Relaxed structures: Fm-3m NaCl(100) on Fm-3m LaP(100)

5 cells of NaCl(100) on 4 of LaP(100), with [031] along [011]; the film is strained by −2.5% and −2.5% in the plane and +1.2% along its normal. The learned potential PET-MAD placed the film on the substrate, for up to three pairs of terminations. DFT then relaxed up to 6 Å on each side of the interface, with the rest of the substrate held and the rest of the film rigid, and the same atoms of each slab alone.

The interface (35 Cl, 32 La, 35 Na and 32 P atoms), relaxed in r2SCAN+rVV10:
134
Lattice="8.5556 0 0 0 8.5556 0 0 0 56" pbc="T T F"
P 4.277 0.009 7.347
P 8.554 0.009 7.347
P 4.277 4.287 7.347
P 8.554 4.287 7.347
La 2.141 2.151 7.398
La 6.419 2.151 7.398
La 2.141 6.429 7.398
La 6.419 6.429 7.398
La 0.003 0.008 10.342
La 4.281 0.008 10.342
P 2.133 2.144 10.309
P 6.411 2.144 10.309
La 0.003 4.286 10.342
La 4.281 4.286 10.342
P 2.133 6.421 10.309
P 6.411 6.421 10.309
P 0 0 13.322
P 4.278 0 13.322
La 2.139 2.139 13.322
La 6.417 2.139 13.322
P 0 4.278 13.322
P 4.278 4.278 13.322
La 2.139 6.417 13.322
La 6.417 6.417 13.322
La 0 0 16.346
La 4.278 0 16.346
P 2.139 2.139 16.346
P 6.417 2.139 16.346
La 0 4.278 16.346
La 4.278 4.278 16.346
P 2.139 6.417 16.346
P 6.417 6.417 16.346
P 0 0 19.371
P 4.278 0 19.371
La 2.139 2.139 19.371
La 6.417 2.139 19.371
P 0 4.278 19.371
P 4.278 4.278 19.371
La 2.139 6.417 19.371
La 6.417 6.417 19.371
La 0 0 22.396
La 4.278 0 22.396
P 2.139 2.139 22.396
P 6.417 2.139 22.396
La 0 4.278 22.396
La 4.278 4.278 22.396
P 2.139 6.417 22.396
P 6.417 6.417 22.396
P 4.281 0.004 25.431
La 2.139 2.137 25.417
La 6.417 2.137 25.421
P 4.272 4.278 25.43
P 8.553 4.27 25.43
La 2.139 6.414 25.421
La 6.417 6.415 25.418
P 0.006 8.551 25.431
La 4.314 0.042 28.383
P 2.141 2.136 28.385
P 6.419 2.136 28.392
La 8.521 4.23 28.384
La 4.233 4.311 28.385
P 2.137 6.413 28.392
P 6.416 6.413 28.385
La 0.045 8.517 28.383
Na 2.16 2.143 31.36
Cl 4.629 1.143 31.643
Cl 8.246 3.145 31.638
Cl 3.165 4.613 31.635
Cl 1.163 8.23 31.644
Na 5.703 3.798 31.847
Na 0.517 5.684 31.844
Na 7.177 0.496 31.856
Na 3.819 7.158 31.859
Cl 6.446 6.424 32.035
Cl 2.162 2.144 34.525
Cl 7.273 0.483 34.607
Na 4.684 1.258 34.557
Na 8.196 3.031 34.558
Cl 5.607 3.807 34.603
Na 3.049 4.665 34.557
Cl 0.502 5.588 34.603
Cl 3.826 7.254 34.607
Na 1.276 8.178 34.556
Na 6.443 6.422 34.671
Na 7.296 0.434 37.403
Cl 4.73 1.289 37.403
Na 2.163 2.145 37.403
Cl 8.152 3 37.403
Na 5.585 3.856 37.403
Cl 3.018 4.711 37.403
Na 0.452 5.567 37.403
Cl 6.441 6.423 37.403
Na 3.874 7.278 37.403
Cl 1.307 8.134 37.403
Cl 7.296 0.434 40.212
Na 4.73 1.289 40.212
Cl 2.163 2.145 40.212
Na 8.152 3 40.212
Cl 5.585 3.856 40.212
Na 3.018 4.711 40.212
Cl 0.452 5.567 40.212
Na 6.441 6.423 40.212
Cl 3.874 7.278 40.212
Na 1.307 8.134 40.212
Na 7.296 0.434 43.021
Cl 4.73 1.289 43.021
Na 2.163 2.145 43.021
Cl 8.152 3 43.021
Na 5.585 3.856 43.021
Cl 3.018 4.711 43.021
Na 0.452 5.567 43.021
Cl 6.441 6.423 43.021
Na 3.874 7.278 43.021
Cl 1.307 8.134 43.021
Cl 7.302 0.435 45.817
Na 4.741 1.294 45.847
Cl 2.168 2.146 45.817
Na 8.163 3.005 45.847
Cl 5.591 3.857 45.817
Na 3.03 4.716 45.847
Cl 0.457 5.568 45.817
Na 6.452 6.428 45.847
Cl 3.88 7.279 45.817
Na 1.319 8.139 45.847
Na 7.302 0.434 48.579
Na 2.168 2.146 48.579
Na 5.591 3.857 48.579
Na 0.457 5.568 48.579
Na 3.88 7.279 48.579
Cl 4.734 1.289 48.696
Cl 8.157 3 48.696
Cl 3.023 4.711 48.696
Cl 6.446 6.422 48.696
Cl 1.312 8.133 48.696

The strained slab of Fm-3m NaCl(100) alone (35 Cl and 35 Na atoms), relaxed in r2SCAN+rVV10:
70
Lattice="8.5556 0 0 0 8.5556 0 0 0 30.24" pbc="T T F"
Cl 4.733 1.28 6.642
Cl 8.155 2.991 6.646
Cl 3.023 4.702 6.641
Cl 6.445 6.415 6.641
Cl 1.311 8.124 6.639
Na 7.3 0.428 6.765
Na 2.166 2.137 6.76
Na 5.591 3.846 6.76
Na 0.457 5.556 6.759
Na 3.878 7.27 6.758
Cl 7.296 0.424 9.517
Na 4.731 1.282 9.48
Cl 2.162 2.137 9.514
Na 8.152 2.995 9.486
Cl 5.585 3.847 9.51
Na 3.021 4.705 9.473
Cl 0.452 5.559 9.511
Na 6.442 6.413 9.471
Cl 3.874 7.27 9.514
Na 1.308 8.126 9.473
Na 7.293 0.429 12.307
Cl 4.726 1.285 12.307
Na 2.16 2.141 12.307
Cl 8.148 2.996 12.307
Na 5.582 3.852 12.307
Cl 3.015 4.707 12.307
Na 0.448 5.563 12.307
Cl 6.437 6.418 12.307
Na 3.871 7.274 12.307
Cl 1.304 8.13 12.307
Cl 7.293 0.429 15.116
Na 4.726 1.285 15.116
Cl 2.16 2.141 15.116
Na 8.148 2.996 15.116
Cl 5.582 3.852 15.116
Na 3.015 4.707 15.116
Cl 0.448 5.563 15.116
Na 6.437 6.418 15.116
Cl 3.871 7.274 15.116
Na 1.304 8.13 15.116
Na 7.293 0.429 17.926
Cl 4.726 1.285 17.926
Na 2.16 2.141 17.926
Cl 8.148 2.996 17.926
Na 5.582 3.852 17.926
Cl 3.015 4.707 17.926
Na 0.448 5.563 17.926
Cl 6.437 6.418 17.926
Na 3.871 7.274 17.926
Cl 1.304 8.13 17.926
Cl 7.298 0.431 20.721
Cl 2.165 2.142 20.721
Cl 5.587 3.853 20.721
Cl 0.454 5.564 20.721
Cl 3.876 7.275 20.721
Na 4.737 1.29 20.751
Na 8.16 3.001 20.751
Na 3.026 4.712 20.751
Na 6.449 6.423 20.751
Na 1.315 8.135 20.751
Na 7.298 0.43 23.483
Na 2.165 2.141 23.483
Na 5.587 3.853 23.483
Na 0.454 5.564 23.483
Na 3.876 7.275 23.483
Cl 4.731 1.285 23.601
Cl 8.153 2.996 23.601
Cl 3.02 4.707 23.601
Cl 6.442 6.418 23.601
Cl 1.309 8.129 23.601
